Relaxed structures: Im-3m Li(111) on Pbcn FeAl3Si2(001)

5 cells of Li(111) on 3 of FeAl3Si2(001), with [1-21] along [110]; the film is strained by +3.9% and −0.1% in the plane and −0.6% along its normal. The learned potential PET-MAD placed the film on the substrate, for up to three pairs of terminations. DFT then relaxed up to 6 Å on each side of the interface, with the rest of the substrate held and the rest of the film rigid, and the same atoms of each slab alone.

The interface (Al54Fe18Li60Si36), relaxed in r2SCAN+rVV10:
168
Lattice="6.0116 6.0138 0 -12.0232 6.0138 0 0 0 38.4" pbc="T T F"
Al -0.895 2.239 7.142
Al -8.126 5.245 7.147
Al -2.114 5.245 7.147
Al 3.898 5.245 7.147
Al -6.907 8.252 7.142
Al -0.895 8.252 7.142
Si -5.08 4.057 7.418
Si 0.932 4.057 7.418
Si -9.948 7.061 7.411
Si -3.937 7.061 7.411
Si 2.075 7.061 7.411
Si -5.08 10.071 7.418
Fe 0.033 0.107 8.188
Fe -3.033 3.115 8.189
Fe 2.979 3.115 8.189
Fe -5.979 6.121 8.188
Fe 0.033 6.121 8.188
Fe -3.033 9.128 8.189
Si -1.998 1.059 9.076
Si -7.019 4.059 9.074
Si -1.007 4.059 9.074
Si -8.009 7.072 9.076
Si -1.998 7.072 9.076
Si -7.019 10.073 9.074
Al 0.799 2.217 9.266
Al -9.814 5.23 9.269
Al -3.803 5.23 9.269
Al 2.209 5.23 9.269
Al -5.213 8.231 9.266
Al 0.799 8.231 9.266
Al -3.009 2.993 10.51
Al -6.012 5.995 10.511
Al 0 5.995 10.511
Al -9.021 9.007 10.51
Al -3.009 9.007 10.51
Al -6.012 12.009 10.511
Al -6.854 3.808 11.787
Al -0.843 3.808 11.787
Al -8.175 6.815 11.787
Al -2.163 6.815 11.787
Al 3.848 6.815 11.787
Al -6.854 9.822 11.787
Si 0.983 1.973 11.955
Si -3.989 4.98 11.955
Si 2.023 4.98 11.955
Si -5.029 7.987 11.955
Si 0.983 7.987 11.955
Si -3.989 10.994 11.955
Fe -3.006 2.938 12.851
Fe -6.012 5.945 12.851
Fe 0 5.945 12.851
Fe -9.017 8.952 12.851
Fe -3.006 8.952 12.851
Fe -6.012 11.959 12.851
Si -0.983 1.973 13.748
Si -8.034 4.98 13.748
Si -2.023 4.98 13.748
Si 3.989 4.98 13.748
Si -6.995 7.987 13.748
Si -0.983 7.987 13.748
Al -5.169 3.808 13.916
Al 0.843 3.808 13.916
Al -9.86 6.815 13.916
Al -3.848 6.815 13.916
Al 2.163 6.815 13.916
Al -5.169 9.822 13.916
Al -3.004 3.005 15.203
Al -6.024 6.012 15.204
Al -0.019 6.018 15.178
Al 5.995 6.012 15.199
Al -9.002 9.02 15.197
Al -2.988 9.02 15.184
Al -0.832 2.214 16.495
Al -8.188 5.2 16.501
Al -2.174 5.224 16.476
Al 3.825 5.223 16.495
Al -6.854 8.219 16.504
Al -0.803 8.256 16.471
Si 1.031 4.073 16.619
Si -10.014 7.056 16.643
Si -4.004 7.061 16.631
Si 1.996 7.062 16.635
Si -5.017 10.071 16.623
Si -5.003 4.077 16.672
Fe -0.053 0.102 17.54
Fe 3.039 3.086 17.54
Fe -0.016 6.12 17.481
Fe -2.986 9.113 17.493
Fe -2.966 3.12 17.551
Fe -6.04 6.104 17.556
Si -2.069 7.087 18.34
Si -0.829 4.073 18.358
Si -8.101 6.997 18.417
Si 3.851 7.072 18.397
Si -6.925 10.07 18.419
Si -6.936 4.034 18.451
Al 0.931 2.181 18.63
Al -10.018 5.223 18.628
Al -3.899 5.241 18.647
Al 2.077 5.186 18.647
Al -5.105 8.223 18.6
Al 0.965 8.264 18.653
Al -0.169 6.169 19.942
Al -0.36 0.22 20.005
Al -2.642 3.229 20.007
Al -6.043 6.113 20.042
Al -8.803 8.94 19.985
Al -2.977 9.106 19.954
Li 0.586 3.716 20.745
Li -2.721 6.513 20.688
Li 2.512 6.849 20.725
Li -5.701 9.763 20.742
Li -8.537 5.783 20.759
Li -0.48 8.888 21.026
Li -4.378 4.592 21.744
Li -10.462 7.249 21.674
Li 3.823 4.828 21.792
Li -4.704 7.569 21.88
Li -1.534 4.626 22.024
Li -1.134 1.72 22.17
Li -7.58 8.113 22.301
Li 0.625 6.368 22.609
Li -3.086 9.876 22.613
Li -6.646 5.641 23.114
Li -3.439 2.573 23.331
Li -5.753 11.101 23.308
Li 1.661 3.597 23.427
Li -2.135 7.22 23.476
Li -6.098 3.128 24.38
Li 3.427 5.962 24.407
Li -9.331 6.692 24.353
Li -5.078 8.281 24.479
Li -1.077 4.311 24.565
Li -3.97 5.355 24.988
Li -0.197 1.643 25.167
Li -7.699 9.138 25.213
Li 0.759 6.513 25.486
Li -2.772 10.064 25.472
Li -3.136 2.573 26.416
Li 1.673 3.776 26.416
Li -6.743 6.182 26.416
Li -1.934 7.384 26.416
Li -5.541 10.993 26.416
Li -5.923 3.387 27.285
Li -1.114 4.59 27.285
Li 3.696 5.793 27.285
Li -9.53 6.996 27.285
Li -4.721 8.198 27.285
Li -0.299 1.795 28.403
Li -3.906 5.403 28.403
Li 0.904 6.606 28.403
Li -7.513 9.011 28.403
Li -2.703 10.214 28.403
Li -3.095 2.603 29.444
Li 1.714 3.806 29.444
Li -6.702 6.211 29.444
Li -1.893 7.414 29.444
Li -5.5 11.022 29.444
Li -5.876 3.433 30.094
Li -1.067 4.636 30.094
Li 3.742 5.839 30.094
Li -9.483 7.042 30.094
Li -4.674 8.244 30.094
Li -0.243 1.854 31.377
Li -3.85 5.462 31.377
Li 0.959 6.665 31.377
Li -7.457 9.07 31.377
Li -2.647 10.273 31.377

The strained slab of Im-3m Li(111) alone (Li60), relaxed in r2SCAN+rVV10:
60
Lattice="6.0116 6.0138 0 -12.0232 6.0138 0 0 0 24" pbc="T T F"
Li -3.286 2.454 6.516
Li 1.523 3.657 6.516
Li -6.893 6.062 6.516
Li -2.084 7.265 6.516
Li -5.691 10.873 6.516
Li -6.066 3.274 7.764
Li -1.256 4.477 7.764
Li 3.553 5.68 7.764
Li -9.672 6.883 7.764
Li -4.863 8.085 7.764
Li -0.433 1.689 8.423
Li -4.04 5.297 8.423
Li 0.77 6.5 8.423
Li -7.647 8.905 8.423
Li -2.837 10.108 8.423
Li -3.223 2.501 9.513
Li 1.586 3.704 9.513
Li -6.83 6.109 9.513
Li -2.021 7.312 9.513
Li -5.628 10.92 9.513
Li -6.002 3.321 10.577
Li -1.193 4.524 10.577
Li 3.616 5.727 10.577
Li -9.609 6.93 10.577
Li -4.8 8.133 10.577
Li -0.369 1.737 11.458
Li -3.976 5.345 11.458
Li 0.833 6.548 11.458
Li -7.583 8.954 11.458
Li -2.774 10.156 11.458
Li -3.154 2.556 12.523
Li 1.656 3.758 12.523
Li -6.761 6.164 12.523
Li -1.951 7.367 12.523
Li -5.558 10.975 12.523
Li -5.941 3.37 13.392
Li -1.131 4.572 13.392
Li 3.678 5.775 13.392
Li -9.548 6.978 13.392
Li -4.738 8.181 13.392
Li -0.316 1.777 14.51
Li -3.923 5.385 14.51
Li 0.886 6.588 14.51
Li -7.53 8.993 14.51
Li -2.721 10.196 14.51
Li -3.113 2.585 15.55
Li 1.696 3.788 15.55
Li -6.72 6.194 15.55
Li -1.911 7.396 15.55
Li -5.518 11.005 15.55
Li -5.894 3.416 16.2
Li -1.085 4.618 16.2
Li 3.725 5.821 16.2
Li -9.501 7.024 16.2
Li -4.692 8.226 16.2
Li -0.261 1.836 17.484
Li -3.868 5.444 17.484
Li 0.942 6.647 17.484
Li -7.474 9.053 17.484
Li -2.665 10.255 17.484

The interface (Al54Fe18Li60Si36), relaxed in r2SCAN+rVV10:
168
Lattice="6.0116 6.0138 0 -12.0232 6.0138 0 0 0 38.4" pbc="T T F"
Al -3.277 3.013 6.8
Al 2.734 3.013 6.8
Al -3.277 9.027 6.8
Al -0.86 2.199 8.021
Al -8.082 5.255 8.04
Al -2.071 5.255 8.04
Al 3.941 5.255 8.04
Al -6.872 8.213 8.021
Al -0.86 8.213 8.021
Si -5.095 4.112 8.341
Si 0.917 4.112 8.341
Si -9.994 7.021 8.291
Si -3.983 7.021 8.291
Si 2.029 7.021 8.291
Si -5.095 10.126 8.341
Fe 0.021 0.113 9.141
Fe -5.99 6.127 9.141
Fe 0.021 6.127 9.141
Fe -3.004 3.127 9.211
Fe 3.007 3.127 9.211
Fe -3.004 9.141 9.211
Si -2.005 1.086 10.001
Si -7.019 4.065 10.021
Si -1.008 4.065 10.021
Si -8.017 7.1 10.001
Si -2.005 7.1 10.001
Si -7.019 10.079 10.021
Al 0.827 2.229 10.188
Al -9.796 5.239 10.226
Al -3.785 5.239 10.226
Al 2.227 5.239 10.226
Al -5.185 8.243 10.188
Al 0.827 8.243 10.188
Al -3.024 2.997 11.499
Al 2.987 2.997 11.499
Al -6.008 6.006 11.469
Al 0.003 6.006 11.469
Al -3.024 9.011 11.499
Al -6.008 12.02 11.469
Al -6.854 3.808 12.763
Al -0.843 3.808 12.763
Al -8.175 6.815 12.763
Al -2.163 6.815 12.763
Al 3.848 6.815 12.763
Al -6.854 9.822 12.763
Si 0.983 1.973 12.931
Si -3.989 4.98 12.931
Si 2.023 4.98 12.931
Si -5.029 7.987 12.931
Si 0.983 7.987 12.931
Si -3.989 10.994 12.931
Fe -3.006 2.938 13.827
Fe -6.012 5.945 13.827
Fe 0 5.945 13.827
Fe -9.017 8.952 13.827
Fe -3.006 8.952 13.827
Fe -6.012 11.959 13.827
Si -0.983 1.973 14.723
Si -8.034 4.98 14.723
Si -2.023 4.98 14.723
Si 3.989 4.98 14.723
Si -6.995 7.987 14.723
Si -0.983 7.987 14.723
Al -5.169 3.808 14.891
Al 0.843 3.808 14.891
Al -9.86 6.815 14.891
Al -3.848 6.815 14.891
Al 2.163 6.815 14.891
Al -5.169 9.822 14.891
Al -2.993 3.014 16.19
Al -6.02 5.996 16.178
Al -0.016 6.004 16.178
Al 5.989 6.015 16.168
Al -9.005 9.026 16.157
Al -2.977 9.017 16.156
Al -8.228 5.216 17.412
Al 3.813 5.249 17.421
Al -0.817 8.223 17.443
Al -6.785 8.259 17.402
Al -0.818 2.248 17.482
Al -2.164 5.223 17.476
Si 1.01 4.077 17.629
Si -10.025 7.066 17.592
Si -3.998 7.099 17.594
Si -4.938 10.121 17.63
Si -5.011 4.058 17.652
Si 1.994 7.101 17.655
Fe -0.012 0.115 18.47
Fe -2.979 3.126 18.543
Fe 3.051 3.128 18.456
Fe -6.074 6.112 18.5
Fe -0.012 6.117 18.49
Fe -2.97 9.125 18.474
Si -8.126 7.082 19.202
Si -2.085 1.045 19.318
Si -6.985 4.067 19.29
Si -6.866 10.088 19.256
Si -0.922 4.09 19.431
Si -2.008 7.111 19.39
Al -3.94 5.393 19.527
Al 0.986 2.204 19.57
Al 2.12 5.219 19.591
Al -5.106 8.141 19.602
Al -9.98 5.246 19.703
Al 0.871 8.222 19.651
Al -8.515 9.058 20.904
Li 5.572 5.902 20.994
Li -0.18 6.014 21.024
Al -2.864 9.036 20.983
Al -3.143 3.486 21.096
Li -7.673 5.954 21.313
Li -0.894 2.305 21.402
Li -5.641 4.514 21.353
Li 2.62 6.861 21.684
Li -5.832 9.592 21.726
Li -2.709 6.249 21.789
Li 1.136 3.867 21.857
Li -10.13 7.19 22.018
Li -5.139 7.133 22.469
Li -0.391 8.305 22.457
Li -3.67 10.845 22.933
Li 3.684 4.7 23.042
Li -1.382 4.076 23.194
Li -7.835 7.957 23.578
Li -4.154 4.404 23.697
Li -2.87 8.546 23.771
Li -0.283 0.706 23.86
Li 0.843 5.904 23.936
Li -2.984 1.796 24.392
Li -7.012 5.117 24.356
Li 1.485 2.969 24.611
Li -5.714 9.906 24.734
Li -1.949 6.247 24.838
Li -4.914 7.103 25.527
Li -9.646 6.133 25.603
Li 0.041 8.503 25.634
Li 3.564 4.96 25.819
Li -1.143 3.617 25.932
Li -0.376 0.893 26.73
Li -3.983 4.501 26.73
Li 0.826 5.704 26.73
Li -7.59 8.109 26.73
Li -2.781 9.312 26.73
Li -3.163 1.707 27.599
Li 1.646 2.91 27.599
Li -6.77 5.315 27.599
Li -1.961 6.518 27.599
Li -5.567 10.126 27.599
Li -1.146 3.723 28.717
Li 3.664 4.925 28.717
Li -9.562 6.128 28.717
Li -4.753 7.331 28.717
Li 0.057 8.534 28.717
Li -0.335 0.923 29.757
Li -3.942 4.531 29.757
Li 0.867 5.734 29.757
Li -7.549 8.139 29.757
Li -2.74 9.342 29.757
Li -3.116 1.753 30.407
Li 1.693 2.956 30.407
Li -6.723 5.361 30.407
Li -1.914 6.564 30.407
Li -5.521 10.172 30.407
Li -1.09 3.782 31.691
Li 3.72 4.985 31.691
Li -9.506 6.187 31.691
Li -4.697 7.39 31.691
Li 0.113 8.593 31.691

The interface (Al54Fe18Li60Si36), relaxed in r2SCAN+rVV10:
168
Lattice="6.0116 6.0138 0 -12.0232 6.0138 0 0 0 38.4" pbc="T T F"
Al -3.433 3.066 6.865
Al 2.578 3.066 6.865
Al -11.564 6.054 6.859
Al -5.552 6.054 6.859
Al 0.459 6.054 6.859
Al -3.433 9.08 6.865
Al -0.92 2.245 8.128
Al -8.095 5.256 8.133
Al -2.084 5.256 8.133
Al 3.928 5.256 8.133
Al -6.932 8.259 8.128
Al -0.92 8.259 8.128
Si -5.109 4.074 8.522
Si 0.903 4.074 8.522
Si -9.913 7.087 8.519
Si -3.901 7.087 8.519
Si 2.11 7.087 8.519
Si -5.109 10.088 8.522
Fe 0.028 0.127 9.305
Fe -3.026 3.136 9.312
Fe 2.986 3.136 9.312
Fe -5.984 6.141 9.305
Fe 0.028 6.141 9.305
Fe -3.026 9.15 9.312
Si -1.962 1.097 10.169
Si -7.051 4.097 10.168
Si -1.039 4.097 10.168
Si -7.973 7.111 10.169
Si -1.962 7.111 10.169
Si -7.051 10.111 10.168
Al 0.774 2.235 10.375
Al -9.789 5.25 10.375
Al -3.777 5.25 10.375
Al 2.235 5.25 10.375
Al -5.237 8.248 10.375
Al 0.775 8.248 10.375
Al -3.031 2.996 11.638
Al 2.981 2.996 11.638
Al -5.992 5.997 11.636
Al 0.02 5.997 11.636
Al -3.031 9.01 11.638
Al -5.992 12.011 11.636
Al -6.854 3.808 12.914
Al -0.843 3.808 12.914
Al -8.175 6.815 12.914
Al -2.163 6.815 12.914
Al 3.848 6.815 12.914
Al -6.854 9.822 12.914
Si 0.983 1.973 13.082
Si -3.989 4.98 13.082
Si 2.023 4.98 13.082
Si -5.029 7.987 13.082
Si 0.983 7.987 13.082
Si -3.989 10.994 13.082
Fe -3.006 2.938 13.978
Fe -6.012 5.945 13.978
Fe 0 5.945 13.978
Fe -9.017 8.952 13.978
Fe -3.006 8.952 13.978
Fe -6.012 11.959 13.978
Si -0.983 1.973 14.874
Si -8.034 4.98 14.874
Si -2.023 4.98 14.874
Si 3.989 4.98 14.874
Si -6.995 7.987 14.874
Si -0.983 7.987 14.874
Al -5.172 3.798 15.043
Al 0.832 3.809 15.047
Al -9.86 6.802 15.053
Al -3.83 6.815 15.051
Al 2.163 6.809 15.054
Al -5.175 9.822 15.054
Al -2.987 3.008 16.316
Al -6.011 6.005 16.308
Al -0.029 6.01 16.329
Al 5.99 6.015 16.342
Al -9.013 9.023 16.309
Al -2.99 9.019 16.328
Al -6.819 8.252 17.547
Al -0.795 2.266 17.594
Al -8.175 5.236 17.577
Al -2.186 5.225 17.607
Al 3.784 5.229 17.577
Al -0.809 8.264 17.606
Si -5 4.081 17.788
Si 1.008 4.092 17.801
Si -10.025 7.098 17.79
Si -4.005 7.075 17.791
Si 1.972 7.079 17.77
Si -5.012 10.098 17.819
Fe -2.986 3.118 18.608
Fe 3.036 3.123 18.595
Fe -6.018 6.144 18.595
Fe -0.04 6.129 18.642
Fe -2.982 9.154 18.637
Fe -0.047 0.11 18.679
Si -2.118 1.088 19.367
Si -8.028 7.138 19.45
Si -2.107 7.129 19.438
Si -7.001 10.081 19.439
Si -6.918 4.117 19.482
Si -0.974 4.101 19.521
Al 0.919 2.22 19.747
Al -9.862 5.304 19.691
Al -5.119 8.239 19.721
Al -3.928 5.13 19.806
Al 2.02 5.199 19.83
Al 0.944 8.18 19.769
Li -6.177 6.089 21.082
Li -2.711 2.902 21.161
Li -0.547 6.201 21.198
Li -8.792 9.025 21.158
Li -2.564 9.332 21.32
Li 4.364 5.784 21.453
Li -5.444 10.318 21.462
Li -3.631 7.048 21.733
Li 0.222 3.739 21.885
Li -8.594 6.181 21.943
Li -5.708 3.564 21.964
Li 0.846 1.03 22.381
Li 1.906 6.629 22.471
Li -6.408 8.407 22.779
Li -2.704 4.933 22.91
Li 2.699 3.785 23.717
Li -0.916 7.484 23.748
Li -1.671 2.181 23.833
Li -5.625 5.772 23.871
Li -4.01 10.574 23.865
Li 5.102 5.366 24.402
Li -4.452 3.068 24.596
Li -0.05 4.727 24.569
Li -8.32 7.024 24.627
Li -3.669 7.857 24.568
Li 0.943 1.716 25.45
Li -7.448 4.052 25.434
Li 2.261 6.414 25.58
Li -6.236 8.869 25.718
Li -2.716 5.301 25.751
Li -1.809 2.528 26.674
Li 3.001 3.731 26.674
Li -5.416 6.136 26.674
Li -0.606 7.339 26.674
Li -4.213 10.947 26.674
Li -4.596 3.342 27.543
Li 0.214 4.545 27.543
Li 5.023 5.747 27.543
Li -8.203 6.95 27.543
Li -3.393 8.153 27.543
Li 1.029 1.749 28.661
Li -7.388 4.155 28.661
Li -2.578 5.357 28.661
Li 2.231 6.56 28.661
Li -6.185 8.966 28.661
Li -1.768 2.557 29.701
Li 3.041 3.76 29.701
Li -5.375 6.166 29.701
Li -0.566 7.368 29.701
Li -4.173 10.977 29.701
Li -4.549 3.388 30.352
Li 0.26 4.59 30.352
Li 5.07 5.793 30.352
Li -8.156 6.996 30.352
Li -3.347 8.199 30.352
Li 1.084 1.808 31.635
Li -7.332 4.214 31.635
Li -2.522 5.417 31.635
Li 2.287 6.62 31.635
Li -6.13 9.025 31.635
